Relaxed structures from a DFT study of these cases:
- a 2-atom Ag cluster on hydroxylated α-Al2O3(0001), with 15.3 bridging OH per nm²
- a single Ag adatom on hydroxylated α-Al2O3(0001), with 15.3 bridging OH per nm²
- a 3-atom Ag cluster on hydroxylated α-Al2O3(0001), with 15.3 bridging OH per nm²
- a 4-atom Ag cluster on hydroxylated α-Al2O3(0001), with 15.3 bridging OH per nm²
- a 5-atom Ag cluster on hydroxylated α-Al2O3(0001), with 15.3 bridging OH per nm²
- a 6-atom Ag cluster on hydroxylated α-Al2O3(0001), with 15.3 bridging OH per nm²

They can include metastable forms and reference structures, such as a clean host or a free molecule. Learned potentials proposed many of the starting structures, and made any amorphous part.

A slab (Ag2Al49H21O84), relaxed in r2SCAN+rVV10 with the first 35 atoms held:
156
Lattice="12.5758 0 0 -6.2879 10.891 0 0 0 26" pbc="T T F"
Al 0.001 0 2
Al 8.085 1.556 2
Al 3.594 3.112 2
Al -0.897 4.668 2
Al 7.187 6.224 2
Al 2.696 7.78 2
Al -1.796 9.336 2
O 11.002 0.59 2.137
O 1.299 1.069 2.137
O 3.871 1.453 2.137
O 6.511 2.146 2.137
O 9.383 2.625 2.137
O -0.621 3.009 2.137
O 2.019 3.702 2.137
O 4.892 4.181 2.137
O 7.464 4.565 2.137
O -2.472 5.258 2.137
O 0.401 5.737 2.137
O 2.972 6.121 2.137
O 5.612 6.814 2.137
O -4.091 7.293 2.137
O -1.519 7.677 2.137
O 1.121 8.369 2.137
O 3.994 8.848 2.137
O 6.565 9.233 2.137
O -3.37 9.925 2.137
O -0.498 10.404 2.137
O 2.074 10.788 2.137
Al 5.39 1.038 3.002
Al 0.899 2.594 3.002
Al 8.984 4.149 3.002
Al 4.492 5.705 3.002
Al 0.001 7.261 3.002
Al -4.49 8.817 3.002
Al 3.594 10.373 3.002
Al 2.695 0.519 3.279
Al 10.78 2.075 3.28
Al 6.289 3.631 3.279
Al 1.797 5.186 3.279
Al -2.694 6.742 3.28
Al 5.392 8.298 3.279
Al 0.898 9.855 3.279
O 4.275 0.066 4.278
O 6.789 0.559 4.277
O 9.596 0.931 4.28
O -0.216 1.621 4.28
O 2.296 2.116 4.277
O 5.106 2.489 4.278
O 7.869 3.177 4.28
O 10.382 3.67 4.278
O 0.614 4.045 4.278
O 3.377 4.734 4.28
O 5.89 5.227 4.277
O 8.7 5.6 4.278
O -1.113 6.289 4.281
O 1.399 6.785 4.279
O 4.209 7.156 4.277
O 6.971 7.844 4.28
O -3.092 8.338 4.277
O -0.282 8.712 4.28
O 2.478 9.4 4.281
O 4.991 9.894 4.278
O -4.775 10.267 4.277
Al 2.698 7.778 5.142
Al -1.797 9.335 5.149
Al 8.084 1.557 5.152
Al 3.593 3.111 5.152
Al -0.897 4.667 5.153
Al 7.189 6.222 5.152
Al -6.286 10.89 5.152
Al 5.386 1.042 5.609
Al 0.895 2.594 5.611
Al 8.982 4.149 5.613
Al 4.493 5.703 5.609
Al -0.003 7.262 5.613
Al -4.493 8.816 5.611
Al 3.592 10.375 5.608
O 8.359 0.115 6.469
O 11.185 0.477 6.467
O 1.112 0.963 6.464
O 3.867 1.677 6.461
O 6.696 2.035 6.463
O 9.197 2.516 6.467
O -0.622 3.233 6.464
O 2.202 3.59 6.467
O 4.705 4.075 6.465
O 7.462 4.787 6.463
O -2.287 5.145 6.468
O 0.216 5.634 6.468
O 2.968 6.342 6.458
O 5.798 6.7 6.465
O 8.3 7.186 6.466
O -1.521 7.901 6.464
O 1.306 8.261 6.479
O 3.809 8.74 6.465
O 6.563 9.456 6.462
O -3.188 9.812 6.464
O -0.688 10.299 6.458
Al 2.695 0.517 7.39
Al 10.783 2.073 7.393
Al 6.289 3.628 7.391
Al 1.795 5.181 7.392
Al -2.692 6.74 7.394
Al 5.401 8.296 7.388
Al 0.882 9.861 7.381
Al 12.556 0.02 7.723
Al 8.066 1.577 7.724
Al 3.57 3.13 7.722
Al -0.921 4.687 7.726
Al 7.167 6.241 7.723
Al 2.691 7.777 7.7
Al -1.824 9.353 7.718
O 6.929 0.446 8.588
H 4.816 0.604 8.641
O 9.605 1.091 8.567
O -0.423 1.54 8.627
O 2.442 1.999 8.605
O 5.111 2.656 8.568
O 7.661 3.095 8.628
O -2.048 3.553 8.607
O 0.621 4.221 8.573
O 3.169 4.654 8.623
O 6.038 5.112 8.608
H 3.926 5.263 8.647
O 8.707 5.766 8.569
O -1.324 6.207 8.628
O 1.559 6.682 8.617
O 4.223 7.319 8.56
O 6.764 7.764 8.625
O -2.943 8.223 8.609
O -0.276 8.894 8.575
O 2.327 9.336 8.611
O 5.134 9.78 8.602
H 3.078 9.963 8.584
O -4.769 10.433 8.566
O -2.221 10.876 8.62
H 0.331 2.153 8.656
H 8.413 3.711 8.656
H -0.573 6.822 8.67
H 7.517 8.378 8.655
H 2.82 1.724 9.444
H -1.674 3.277 9.447
H 6.42 4.834 9.444
H -2.563 7.953 9.449
H 5.495 9.507 9.449
H 7.183 0.241 9.494
H 9.766 1.321 9.482
H 5.272 2.909 9.477
H 0.779 4.474 9.483
H 8.876 6.014 9.477
H 1.937 6.385 9.45
H 4.412 7.51 9.479
H -0.198 9.168 9.496
H -4.6 10.675 9.476
Ag 1.9 9.037 10.778
Ag 1.15 8.903 13.181

A slab (Ag2Al49H21O84), relaxed in PBEsol with the first 35 atoms held:
156
Lattice="12.5758 0 0 -6.2879 10.891 0 0 0 26" pbc="T T F"
Al 0.001 0 2
Al 8.085 1.556 2
Al 3.594 3.112 2
Al -0.897 4.668 2
Al 7.187 6.224 2
Al 2.696 7.78 2
Al -1.796 9.336 2
O 11.002 0.59 2.137
O 1.299 1.069 2.137
O 3.871 1.453 2.137
O 6.511 2.146 2.137
O 9.383 2.625 2.137
O -0.621 3.009 2.137
O 2.019 3.702 2.137
O 4.892 4.181 2.137
O 7.464 4.565 2.137
O -2.472 5.258 2.137
O 0.401 5.737 2.137
O 2.972 6.121 2.137
O 5.612 6.814 2.137
O -4.091 7.293 2.137
O -1.519 7.677 2.137
O 1.121 8.369 2.137
O 3.994 8.848 2.137
O 6.565 9.233 2.137
O -3.37 9.925 2.137
O -0.498 10.404 2.137
O 2.074 10.788 2.137
Al 5.39 1.038 3.002
Al 0.899 2.594 3.002
Al 8.984 4.149 3.002
Al 4.492 5.705 3.002
Al 0.001 7.261 3.002
Al -4.49 8.817 3.002
Al 3.594 10.373 3.002
Al 2.697 0.519 3.293
Al 10.779 2.075 3.293
Al 6.288 3.631 3.293
Al 1.797 5.187 3.294
Al -2.694 6.743 3.293
Al 5.39 8.297 3.294
Al 0.899 9.854 3.294
O 4.274 0.067 4.291
O 6.787 0.557 4.287
O 9.602 0.933 4.291
O -0.218 1.623 4.291
O 2.295 2.112 4.288
O 5.108 2.488 4.288
O 7.867 3.18 4.289
O 10.381 3.668 4.289
O 0.616 4.043 4.291
O 3.375 4.735 4.291
O 5.888 5.225 4.287
O 8.702 5.601 4.288
O -1.115 6.29 4.29
O 1.398 6.78 4.289
O 4.21 7.157 4.289
O 6.969 7.847 4.29
O -3.093 8.336 4.287
O -0.28 8.711 4.289
O 2.478 9.403 4.291
O 4.99 9.894 4.29
O -4.771 10.268 4.288
Al 8.083 1.554 5.164
Al 3.595 3.11 5.165
Al -0.898 4.667 5.166
Al 7.187 6.222 5.165
Al 2.696 7.778 5.166
Al -1.794 9.332 5.166
Al -6.284 10.89 5.156
Al 5.387 1.036 5.624
Al 0.897 2.595 5.622
Al 8.977 4.153 5.623
Al 4.488 5.705 5.625
Al -0.002 7.26 5.626
Al -4.491 8.814 5.623
Al 3.591 10.374 5.628
O 8.359 0.123 6.482
O 11.191 0.485 6.499
O 1.114 0.961 6.487
O 3.868 1.678 6.48
O 6.692 2.033 6.485
O 9.19 2.52 6.48
O -0.625 3.226 6.488
O 2.203 3.589 6.486
O 4.705 4.074 6.484
O 7.459 4.79 6.479
O -2.286 5.145 6.485
O 0.214 5.626 6.486
O 2.971 6.346 6.483
O 5.795 6.701 6.487
O 8.298 7.186 6.484
O -1.522 7.899 6.481
O 1.305 8.256 6.487
O 3.809 8.745 6.488
O 6.56 9.454 6.476
O -3.185 9.812 6.486
O -0.683 10.297 6.485
Al 2.706 0.517 7.411
Al 10.76 2.083 7.4
Al 6.288 3.629 7.409
Al 1.801 5.185 7.411
Al -2.694 6.74 7.411
Al 5.388 8.292 7.414
Al 0.9 9.852 7.412
Al 6.283 10.889 7.728
Al 8.055 1.575 7.751
Al 3.572 3.133 7.751
Al -0.919 4.69 7.755
Al 7.161 6.243 7.751
Al 2.669 7.8 7.754
Al -1.818 9.354 7.753
O 6.932 0.438 8.647
O 9.612 1.096 8.597
O 2.432 1.997 8.637
H 0.4 2.211 8.615
O 5.114 2.636 8.594
O 10.51 3.554 8.622
O 0.626 4.182 8.593
O 6.029 5.107 8.642
O 8.706 5.753 8.598
O 1.539 6.659 8.643
O 4.215 7.317 8.603
O -2.949 8.217 8.645
O -0.274 8.861 8.597
O -4.758 10.413 8.59
H 4.838 0.619 8.675
O -0.36 1.566 8.655
O 7.661 3.107 8.654
H 8.426 3.732 8.662
O 3.175 4.661 8.659
H 3.943 5.282 8.675
O -1.318 6.216 8.661
H -0.553 6.841 8.676
O 6.765 7.774 8.655
H 7.532 8.395 8.67
O 2.273 9.329 8.66
O 5.143 9.792 8.65
H 3.039 9.951 8.678
O -2.214 10.885 8.658
H 7.364 0.13 9.462
H 9.739 1.349 9.531
H 2.838 1.694 9.466
H 5.288 2.912 9.505
H -1.773 3.309 9.518
H 0.795 4.438 9.511
H 6.461 4.794 9.454
H 8.87 6.04 9.507
H 1.965 6.347 9.458
H 4.379 7.601 9.513
H -2.514 7.904 9.455
H -0.102 9.143 9.506
H 5.558 9.481 9.473
H -4.587 10.65 9.512
Ag 11.8 1.303 10.803
Ag 11.206 1.108 13.235

A slab (Ag2Al49H21O84), relaxed in rev-vdW-DF2 with the first 35 atoms held:
156
Lattice="12.5758 0 0 -6.2879 10.891 0 0 0 26" pbc="T T F"
Al 0.001 0 2
Al 8.085 1.556 2
Al 3.594 3.112 2
Al -0.897 4.668 2
Al 7.187 6.224 2
Al 2.696 7.78 2
Al -1.796 9.336 2
O 11.002 0.59 2.137
O 1.299 1.069 2.137
O 3.871 1.453 2.137
O 6.511 2.146 2.137
O 9.383 2.625 2.137
O -0.621 3.009 2.137
O 2.019 3.702 2.137
O 4.892 4.181 2.137
O 7.464 4.565 2.137
O -2.472 5.258 2.137
O 0.401 5.737 2.137
O 2.972 6.121 2.137
O 5.612 6.814 2.137
O -4.091 7.293 2.137
O -1.519 7.677 2.137
O 1.121 8.369 2.137
O 3.994 8.848 2.137
O 6.565 9.233 2.137
O -3.37 9.925 2.137
O -0.498 10.404 2.137
O 2.074 10.788 2.137
Al 5.39 1.038 3.002
Al 0.899 2.594 3.002
Al 8.984 4.149 3.002
Al 4.492 5.705 3.002
Al 0.001 7.261 3.002
Al -4.49 8.817 3.002
Al 3.594 10.373 3.002
Al 2.696 0.519 3.299
Al 10.779 2.075 3.299
Al 6.288 3.631 3.299
Al 1.797 5.187 3.3
Al -2.694 6.743 3.3
Al 5.39 8.297 3.3
Al 0.899 9.854 3.3
O 4.274 0.066 4.3
O 6.789 0.557 4.296
O 9.601 0.934 4.299
O -0.219 1.622 4.3
O 2.296 2.113 4.298
O 5.107 2.49 4.297
O 7.866 3.178 4.298
O 10.383 3.669 4.297
O 0.615 4.044 4.299
O 3.374 4.733 4.299
O 5.89 5.225 4.296
O 8.7 5.602 4.297
O -1.116 6.289 4.299
O 1.399 6.78 4.298
O 4.209 7.158 4.298
O 6.968 7.846 4.299
O -3.092 8.337 4.297
O -0.282 8.713 4.298
O 2.478 9.402 4.3
O 4.992 9.894 4.298
O -4.772 10.269 4.297
Al 8.084 1.555 5.177
Al 3.595 3.11 5.18
Al -0.899 4.668 5.181
Al 7.186 6.222 5.18
Al 2.696 7.778 5.182
Al -1.793 9.333 5.181
Al -6.285 10.889 5.17
Al 5.387 1.036 5.639
Al 0.897 2.595 5.637
Al 8.978 4.153 5.638
Al 4.488 5.705 5.639
Al -0.002 7.26 5.641
Al -4.49 8.814 5.638
Al 3.59 10.373 5.642
O 8.36 0.12 6.503
O 11.186 0.483 6.519
O 1.114 0.962 6.506
O 3.868 1.676 6.502
O 6.692 2.034 6.504
O 9.195 2.52 6.499
O -0.625 3.224 6.509
O 2.201 3.589 6.507
O 4.706 4.075 6.504
O 7.46 4.788 6.501
O -2.288 5.146 6.505
O 0.216 5.628 6.507
O 2.971 6.344 6.504
O 5.794 6.701 6.507
O 8.3 7.186 6.505
O -1.521 7.898 6.504
O 1.304 8.257 6.508
O 3.81 8.745 6.508
O 6.561 9.453 6.498
O -3.186 9.813 6.505
O -0.682 10.299 6.506
Al 2.706 0.517 7.436
Al 10.764 2.081 7.429
Al 6.288 3.629 7.437
Al 1.801 5.185 7.439
Al -2.693 6.739 7.439
Al 5.389 8.292 7.439
Al 0.901 9.851 7.441
Al 8.056 1.574 7.772
Al 3.572 3.133 7.777
Al -0.917 4.69 7.778
Al 7.163 6.242 7.776
Al 2.671 7.8 7.78
Al -1.817 9.354 7.777
Al 6.282 10.89 7.753
O 9.607 1.099 8.632
O 5.114 2.64 8.625
O 10.509 3.56 8.649
O 0.626 4.187 8.624
O 8.706 5.755 8.628
O 4.217 7.319 8.632
O -0.274 8.864 8.627
O -4.757 10.416 8.616
O 6.927 0.444 8.671
H 4.837 0.613 8.717
O -0.366 1.56 8.681
O 2.426 2.002 8.661
H 0.394 2.197 8.656
O 7.665 3.103 8.684
H 8.423 3.73 8.704
O 3.175 4.658 8.689
O 6.024 5.112 8.666
H 3.939 5.278 8.718
O -1.317 6.213 8.691
O 1.534 6.664 8.667
H -0.555 6.836 8.718
O 6.767 7.771 8.685
O -2.956 8.223 8.669
H 7.533 8.389 8.71
O 2.275 9.326 8.69
O 5.138 9.794 8.673
H 3.036 9.947 8.729
O -2.213 10.883 8.688
H 7.32 0.164 9.514
H 2.793 1.722 9.514
H 5.284 2.891 9.543
H 0.789 4.427 9.547
H 6.413 4.829 9.509
H 8.867 6.018 9.544
H 1.919 6.382 9.512
H 4.376 7.58 9.549
H -2.562 7.938 9.509
H -0.105 9.122 9.544
H 5.521 9.496 9.516
H -4.575 10.616 9.545
H 9.696 1.375 9.561
H -1.784 3.34 9.553
Ag 11.83 1.209 10.866
Ag 11.202 0.885 13.306

A slab (Ag3Al49H21O84, net moment 1 μB), relaxed in r2SCAN+rVV10 with the first 35 atoms held:
157
Lattice="12.5758 0 0 -6.2879 10.891 0 0 0 26" pbc="T T F"
Al 0.001 0 2
Al 8.085 1.556 2
Al 3.594 3.112 2
Al -0.897 4.668 2
Al 7.187 6.224 2
Al 2.696 7.78 2
Al -1.796 9.336 2
O 11.002 0.59 2.137
O 1.299 1.069 2.137
O 3.871 1.453 2.137
O 6.511 2.146 2.137
O 9.383 2.625 2.137
O -0.621 3.009 2.137
O 2.019 3.702 2.137
O 4.892 4.181 2.137
O 7.464 4.565 2.137
O -2.472 5.258 2.137
O 0.401 5.737 2.137
O 2.972 6.121 2.137
O 5.612 6.814 2.137
O -4.091 7.293 2.137
O -1.519 7.677 2.137
O 1.121 8.369 2.137
O 3.994 8.848 2.137
O 6.565 9.233 2.137
O -3.37 9.925 2.137
O -0.498 10.404 2.137
O 2.074 10.788 2.137
Al 5.39 1.038 3.002
Al 0.899 2.594 3.002
Al 8.984 4.149 3.002
Al 4.492 5.705 3.002
Al 0.001 7.261 3.002
Al -4.49 8.817 3.002
Al 3.594 10.373 3.002
Al 2.694 0.52 3.277
Al 10.779 2.075 3.277
Al 6.289 3.632 3.279
Al 1.797 5.187 3.278
Al -2.694 6.741 3.278
Al 5.39 8.298 3.279
Al 0.9 9.854 3.278
O 4.275 0.064 4.281
O 6.788 0.56 4.278
O 9.596 0.932 4.277
O -0.216 1.621 4.277
O 2.299 2.116 4.277
O 5.104 2.487 4.28
O 7.868 3.176 4.28
O 10.381 3.671 4.276
O 0.614 4.045 4.277
O 3.378 4.733 4.279
O 5.891 5.227 4.278
O 8.698 5.601 4.277
O -1.114 6.288 4.278
O 1.4 6.783 4.276
O 4.208 7.156 4.278
O 6.972 7.845 4.281
O -3.093 8.342 4.278
O -0.283 8.713 4.276
O 2.48 9.399 4.279
O 4.993 9.895 4.275
O -4.774 10.268 4.28
Al 0 0 5.149
Al -1.793 9.333 5.141
Al 8.087 1.554 5.155
Al 3.593 3.113 5.153
Al -0.899 4.667 5.152
Al 7.188 6.222 5.156
Al 2.698 7.777 5.154
Al 5.389 1.038 5.608
Al 0.894 2.598 5.607
Al 8.98 4.149 5.61
Al 4.491 5.706 5.612
Al 0.003 7.258 5.608
Al -4.494 8.817 5.613
Al 3.59 10.371 5.609
O 8.362 0.12 6.465
O 11.184 0.476 6.464
O 1.109 0.966 6.458
O 3.869 1.67 6.471
O 6.692 2.031 6.47
O 9.195 2.519 6.465
O -0.623 3.232 6.462
O 2.205 3.589 6.465
O 4.707 4.073 6.467
O 7.465 4.789 6.466
O -2.29 5.144 6.465
O 0.215 5.631 6.464
O 2.973 6.342 6.466
O 5.798 6.7 6.47
O 8.3 7.19 6.469
O -1.524 7.897 6.453
O 1.307 8.255 6.465
O 3.81 8.743 6.467
O 6.567 9.457 6.467
O -3.188 9.817 6.486
O -0.682 10.295 6.465
Al 2.677 0.529 7.381
Al 10.778 2.072 7.391
Al 6.293 3.63 7.393
Al 1.798 5.184 7.393
Al -2.695 6.735 7.391
Al 5.393 8.296 7.397
Al 0.911 9.851 7.394
Al 12.547 0.017 7.714
Al 8.064 1.575 7.727
Al 3.577 3.135 7.724
Al -0.921 4.684 7.721
Al 7.165 6.244 7.729
Al 2.677 7.796 7.724
Al -1.796 9.329 7.694
O 4.127 0.004 8.611
O 6.929 0.445 8.604
H 4.881 0.629 8.598
O 9.604 1.096 8.566
O -0.424 1.54 8.62
O 2.44 2.003 8.589
H 0.321 2.164 8.642
O 5.114 2.648 8.572
O 7.663 3.097 8.627
O -2.05 3.554 8.604
O 0.619 4.212 8.57
O 3.17 4.651 8.63
O 6.04 5.107 8.61
O 8.707 5.78 8.576
O -1.322 6.208 8.617
O 1.545 6.668 8.606
H -0.565 6.816 8.649
O 4.216 7.321 8.571
O 6.762 7.764 8.63
O -2.925 8.236 8.619
O -0.265 8.875 8.552
O 2.276 9.319 8.627
O 5.143 9.779 8.611
O -4.77 10.461 8.59
H 8.419 3.709 8.656
H 3.919 5.27 8.659
H 7.514 8.377 8.682
H 3.03 9.932 8.658
H 7.285 0.16 9.45
H -1.677 3.285 9.447
H 6.425 4.834 9.446
H 1.918 6.397 9.449
H 5.528 9.511 9.45
H 9.775 1.336 9.477
H 2.696 1.804 9.494
H 5.272 2.909 9.48
H 0.771 4.475 9.479
H 8.874 6.034 9.485
H 4.382 7.574 9.479
H -2.544 7.928 9.451
H -0.087 8.994 9.486
H -4.745 10.796 9.494
Ag -2.591 10.318 10.691
Ag -2.143 8.507 12.531
Ag -4.079 10.456 12.809

A slab (Ag3Al49H21O84, net moment 1 μB), relaxed in r2SCAN+rVV10 with the first 35 atoms held:
157
Lattice="12.5758 0 0 -6.2879 10.891 0 0 0 26" pbc="T T F"
Al 0.001 0 2
Al 8.085 1.556 2
Al 3.594 3.112 2
Al -0.897 4.668 2
Al 7.187 6.224 2
Al 2.696 7.78 2
Al -1.796 9.336 2
O 11.002 0.59 2.137
O 1.299 1.069 2.137
O 3.871 1.453 2.137
O 6.511 2.146 2.137
O 9.383 2.625 2.137
O -0.621 3.009 2.137
O 2.019 3.702 2.137
O 4.892 4.181 2.137
O 7.464 4.565 2.137
O -2.472 5.258 2.137
O 0.401 5.737 2.137
O 2.972 6.121 2.137
O 5.612 6.814 2.137
O -4.091 7.293 2.137
O -1.519 7.677 2.137
O 1.121 8.369 2.137
O 3.994 8.848 2.137
O 6.565 9.233 2.137
O -3.37 9.925 2.137
O -0.498 10.404 2.137
O 2.074 10.788 2.137
Al 5.39 1.038 3.002
Al 0.899 2.594 3.002
Al 8.984 4.149 3.002
Al 4.492 5.705 3.002
Al 0.001 7.261 3.002
Al -4.49 8.817 3.002
Al 3.594 10.373 3.002
Al 2.696 0.519 3.279
Al 10.78 2.074 3.279
Al 6.289 3.63 3.28
Al 1.799 5.187 3.279
Al -2.695 6.744 3.279
Al 5.39 8.299 3.279
Al 0.899 9.855 3.28
O 4.277 0.066 4.279
O 6.789 0.559 4.279
O 9.597 0.934 4.279
O -0.216 1.622 4.28
O 2.298 2.115 4.277
O 5.108 2.488 4.278
O 7.87 3.178 4.282
O 10.381 3.673 4.28
O 0.616 4.044 4.277
O 3.378 4.733 4.28
O 5.891 5.226 4.276
O 8.702 5.599 4.28
O -1.116 6.289 4.282
O 1.397 6.782 4.279
O 4.207 7.155 4.277
O 6.97 7.846 4.277
O -3.092 8.338 4.277
O -0.285 8.71 4.281
O 2.478 9.401 4.28
O 4.991 9.895 4.277
O -4.775 10.268 4.277
Al -0.895 4.667 5.141
Al 7.186 6.223 5.147
Al 8.086 1.555 5.154
Al 3.597 3.11 5.153
Al 2.697 7.778 5.152
Al -1.797 9.336 5.153
Al -6.288 10.889 5.151
Al 5.389 1.037 5.614
Al 0.901 2.59 5.609
Al 8.979 4.151 5.614
Al 4.489 5.704 5.61
Al -0.002 7.264 5.609
Al -4.495 8.821 5.609
Al 3.59 10.373 5.611
O 8.361 0.123 6.465
O 11.185 0.477 6.466
O 1.113 0.963 6.465
O 3.869 1.675 6.463
O 6.697 2.034 6.469
O 9.2 2.523 6.469
O -0.626 3.23 6.455
O 2.206 3.589 6.463
O 4.707 4.074 6.465
O 7.462 4.789 6.465
O -2.289 5.149 6.486
O 0.216 5.628 6.464
O 2.97 6.344 6.462
O 5.795 6.701 6.46
O 8.294 7.186 6.455
O -1.523 7.893 6.471
O 1.304 8.256 6.469
O 3.806 8.742 6.464
O 6.561 9.457 6.46
O -3.183 9.816 6.46
O -0.682 10.295 6.468
Al 2.696 0.515 7.391
Al 10.778 2.068 7.388
Al 6.29 3.628 7.396
Al 1.81 5.185 7.388
Al -2.715 6.751 7.385
Al 5.389 8.296 7.388
Al 0.903 9.853 7.394
Al 12.553 0.017 7.723
Al 8.063 1.577 7.727
Al 3.574 3.129 7.723
Al -0.898 4.664 7.695
Al 7.157 6.24 7.713
Al 2.675 7.799 7.725
Al -1.814 9.357 7.727
O 6.937 0.441 8.608
O 9.606 1.113 8.574
O -0.422 1.543 8.62
O 2.444 2 8.607
H 0.34 2.146 8.642
O 5.113 2.654 8.57
O 7.659 3.096 8.631
O -2.022 3.571 8.63
O 0.635 4.207 8.555
O 3.173 4.652 8.625
O 6.038 5.112 8.608
O 8.701 5.792 8.59
O -1.262 6.223 8.611
O 1.542 6.667 8.604
H -0.516 6.858 8.595
O 4.214 7.32 8.565
O 6.76 7.764 8.614
O -2.955 8.227 8.577
H 7.508 8.386 8.638
O -0.275 8.87 8.569
O 2.273 9.319 8.627
O 5.137 9.778 8.606
O -4.769 10.435 8.567
O -2.22 10.874 8.629
H 4.818 0.6 8.659
H 8.406 3.714 8.683
H 3.927 5.265 8.655
H 3.029 9.931 8.657
H 7.313 0.167 9.448
H 2.821 1.72 9.444
H -1.613 3.238 9.437
H 1.907 6.388 9.447
H 5.515 9.501 9.444
H 9.764 1.367 9.483
H 5.282 2.905 9.478
H 0.829 4.37 9.479
H 6.418 4.852 9.451
H 8.724 6.139 9.493
H 4.39 7.557 9.475
H -2.786 8.05 9.509
H -0.121 9.111 9.483
H -4.604 10.668 9.48
Ag -1.715 5.729 10.706
Ag -3.59 6.876 12.191
Ag -1.976 4.841 13.108

A slab (Ag3Al49H21O84, net moment 1 μB), relaxed in r2SCAN+rVV10 with the first 35 atoms held:
157
Lattice="12.5758 0 0 -6.2879 10.891 0 0 0 26" pbc="T T F"
Al 0.001 0 2
Al 8.085 1.556 2
Al 3.594 3.112 2
Al -0.897 4.668 2
Al 7.187 6.224 2
Al 2.696 7.78 2
Al -1.796 9.336 2
O 11.002 0.59 2.137
O 1.299 1.069 2.137
O 3.871 1.453 2.137
O 6.511 2.146 2.137
O 9.383 2.625 2.137
O -0.621 3.009 2.137
O 2.019 3.702 2.137
O 4.892 4.181 2.137
O 7.464 4.565 2.137
O -2.472 5.258 2.137
O 0.401 5.737 2.137
O 2.972 6.121 2.137
O 5.612 6.814 2.137
O -4.091 7.293 2.137
O -1.519 7.677 2.137
O 1.121 8.369 2.137
O 3.994 8.848 2.137
O 6.565 9.233 2.137
O -3.37 9.925 2.137
O -0.498 10.404 2.137
O 2.074 10.788 2.137
Al 5.39 1.038 3.002
Al 0.899 2.594 3.002
Al 8.984 4.149 3.002
Al 4.492 5.705 3.002
Al 0.001 7.261 3.002
Al -4.49 8.817 3.002
Al 3.594 10.373 3.002
Al 2.694 0.52 3.279
Al 10.78 2.075 3.28
Al 6.289 3.631 3.28
Al 1.797 5.186 3.28
Al -2.694 6.741 3.28
Al 5.391 8.298 3.28
Al 0.899 9.854 3.278
O 4.274 0.066 4.278
O 6.788 0.559 4.277
O 9.596 0.931 4.28
O -0.217 1.622 4.28
O 2.297 2.115 4.278
O 5.104 2.488 4.278
O 7.87 3.177 4.28
O 10.382 3.671 4.279
O 0.614 4.045 4.279
O 3.377 4.734 4.28
O 5.89 5.226 4.278
O 8.7 5.6 4.279
O -1.113 6.289 4.28
O 1.399 6.784 4.279
O 4.209 7.156 4.278
O 6.971 7.845 4.281
O -3.093 8.34 4.277
O -0.281 8.711 4.278
O 2.479 9.4 4.28
O 4.992 9.894 4.278
O -4.775 10.268 4.279
Al 2.698 7.778 5.146
Al -1.795 9.334 5.141
Al 0.001 -0.001 5.151
Al 8.085 1.556 5.154
Al 3.592 3.112 5.152
Al -0.898 4.667 5.154
Al 7.189 6.221 5.154
Al 5.388 1.041 5.606
Al 0.893 2.597 5.611
Al 8.982 4.148 5.614
Al 4.493 5.704 5.612
Al 0 7.26 5.612
Al -4.494 8.816 5.612
Al 3.592 10.374 5.61
O 8.358 0.114 6.468
O 11.186 0.477 6.468
O 1.109 0.965 6.462
O 3.867 1.672 6.465
O 6.697 2.035 6.46
O 9.197 2.515 6.467
O -0.624 3.233 6.465
O 2.203 3.59 6.466
O 4.706 4.072 6.466
O 7.463 4.788 6.464
O -2.288 5.145 6.468
O 0.216 5.633 6.467
O 2.97 6.341 6.461
O 5.799 6.701 6.467
O 8.301 7.188 6.468
O -1.526 7.897 6.454
O 1.31 8.26 6.473
O 3.81 8.741 6.467
O 6.565 9.457 6.466
O -3.188 9.817 6.471
O -0.689 10.296 6.455
Al 2.681 0.523 7.38
Al 10.781 2.073 7.396
Al 6.292 3.627 7.392
Al 1.796 5.183 7.395
Al -2.695 6.738 7.395
Al 5.4 8.296 7.393
Al 0.891 9.856 7.386
Al 12.553 0.019 7.723
Al 8.066 1.574 7.728
Al 3.573 3.134 7.724
Al -0.922 4.687 7.726
Al 7.166 6.241 7.727
Al 2.689 7.781 7.708
Al -1.811 9.337 7.698
H 4.852 0.636 8.545
O 4.107 0.005 8.607
O 6.917 0.447 8.573
O 9.605 1.091 8.567
O -0.422 1.54 8.626
O 2.443 2 8.599
O 5.112 2.648 8.565
O 7.66 3.093 8.627
O -2.05 3.554 8.606
O 0.62 4.219 8.573
O 3.169 4.653 8.625
O 6.037 5.108 8.605
O 8.707 5.774 8.573
O -1.324 6.21 8.624
O 1.556 6.68 8.615
O 4.223 7.319 8.565
O 6.764 7.764 8.628
O -2.935 8.236 8.615
O -0.27 8.88 8.55
O 2.32 9.33 8.621
O 5.139 9.779 8.607
H 3.069 9.959 8.599
O -4.762 10.444 8.575
H 0.327 2.159 8.652
H 8.413 3.706 8.661
H 3.924 5.265 8.655
H -0.572 6.824 8.663
H 7.519 8.376 8.666
H 6.403 4.833 9.449
H 7.094 0.248 9.501
H 9.76 1.306 9.487
H 2.773 1.764 9.47
H 5.283 2.864 9.482
H -1.688 3.282 9.452
H 0.778 4.469 9.484
H 8.874 6.018 9.483
H 1.926 6.396 9.455
H 4.398 7.532 9.482
H -2.557 7.962 9.456
H -0.17 9.082 9.492
H 5.5 9.508 9.454
H -4.637 10.715 9.487
Ag 1.804 9.202 10.876
Ag -1.88 10.501 10.899
Ag -0.076 9.703 12.577
